Relaxed point defects in AlSbCdS (Pca21)

Each is one defect in a periodic cell, named by the atoms that it adds and removes. Nearby atoms may have rearranged, and its site needn't be the most stable one. Unless it was free, the lattice is the bulk crystal's, which may come from another functional.

Cd in place of one Al atom (Al23Cd25S24Sb24, charge -1), relaxed in r2SCAN:
96
Lattice="7.3773 8.3514 -7.0284 -7.3773 -8.3514 -7.0284 -14.7546 8.3514 0" pbc="T T T"
Sb -2.949 -1.012 -11.604
Sb -6.647 1.037 -11.6
Sb -10.343 7.355 -11.603
Sb 0.739 1.032 -11.519
S -10.513 3.157 -11.279
S -3.133 3.165 -11.282
S -14.204 5.215 -11.265
S -6.822 5.211 -11.272
Al -7.838 -1.158 -10.71
Al -11.533 1.19 -10.712
Al -4.143 1.192 -10.733
Al -15.206 7.199 -10.687
Al -7.85 7.181 -10.724
Al -11.539 9.55 -10.68
Cd -4.364 -3.031 -10.37
Cd -15.443 3.067 -10.369
Cd -8.058 3.06 -10.369
Cd -11.748 5.321 -10.386
Cd -4.364 5.301 -10.374
Cd -0.677 3.052 -10.345
Sb -15.466 -1.017 -8.075
Sb -8.113 -0.951 -8.082
Sb -19.096 1.034 -8.114
Sb -11.793 1.04 -8.075
Sb -4.424 1.032 -8.098
Sb -15.501 7.339 -8.059
Sb -8.109 7.336 -8.091
Sb -0.738 7.35 -8.088
Sb -11.785 9.374 -8.05
Sb -4.421 9.382 -8.078
S -8.059 -4.954 -7.833
S -11.647 -3.117 -7.767
S -4.258 -3.142 -7.76
S -15.285 3.17 -7.768
S -7.936 3.194 -7.762
S -11.616 5.21 -7.777
S -4.241 5.214 -7.762
S 3.065 5.181 -7.764
S -7.926 11.485 -7.763
S -0.557 11.513 -7.76
S -4.243 13.571 -7.752
S -0.569 3.159 -7.727
Cd -6.967 -7.176 -7.234
Al -17.968 -1.152 -7.219
Al -10.606 -1.165 -7.206
Al -3.245 -1.173 -7.2
Al -14.292 1.194 -7.202
Al -6.916 1.226 -7.204
Al 0.461 1.186 -7.173
Al 4.129 7.132 -7.216
Al -10.598 7.172 -7.196
Al -3.226 7.185 -7.199
Al -6.919 9.523 -7.198
Al 0.469 9.542 -7.206
Cd -10.381 -5.26 -6.878
Cd -6.713 -2.995 -6.861
Cd -17.751 3.053 -6.858
Cd -10.385 3.07 -6.853
Cd -3.018 3.051 -6.856
Cd -14.066 5.318 -6.869
Cd -6.691 5.328 -6.854
Cd -10.381 11.424 -6.864
Cd -3.012 11.42 -6.861
Cd -6.713 13.659 -6.852
Cd -14.076 -3.038 -6.848
Cd 0.644 5.313 -6.848
Sb -10.343 -1.013 -4.57
Sb -2.978 -1.012 -4.574
Sb -14.029 1.03 -4.566
Sb -6.65 1.038 -4.568
Sb -10.33 7.33 -4.569
Sb -2.962 7.339 -4.563
Sb -6.653 9.378 -4.563
Sb 0.726 1.03 -4.533
S -6.835 -3.134 -4.251
S -3.152 3.157 -4.261
S -14.188 5.194 -4.277
S -6.819 5.208 -4.252
S 0.558 5.233 -4.255
S -10.505 11.528 -4.268
S -17.887 3.161 -4.239
S -10.516 3.161 -4.243
Al -7.843 -1.165 -3.692
Al -11.533 1.189 -3.687
Al -4.155 1.19 -3.674
Al -15.233 7.152 -3.697
Al -7.839 7.175 -3.679
Al -11.502 9.548 -3.688
Cd -4.379 -3.044 -3.343
Cd -15.437 3.07 -3.339
Cd -8.058 3.063 -3.339
Cd -0.688 3.084 -3.323
Cd -11.753 5.317 -3.331
Cd -4.366 5.303 -3.341
Sb -15.559 7.22 -1.104
Sb -4.41 1.023 -1.038
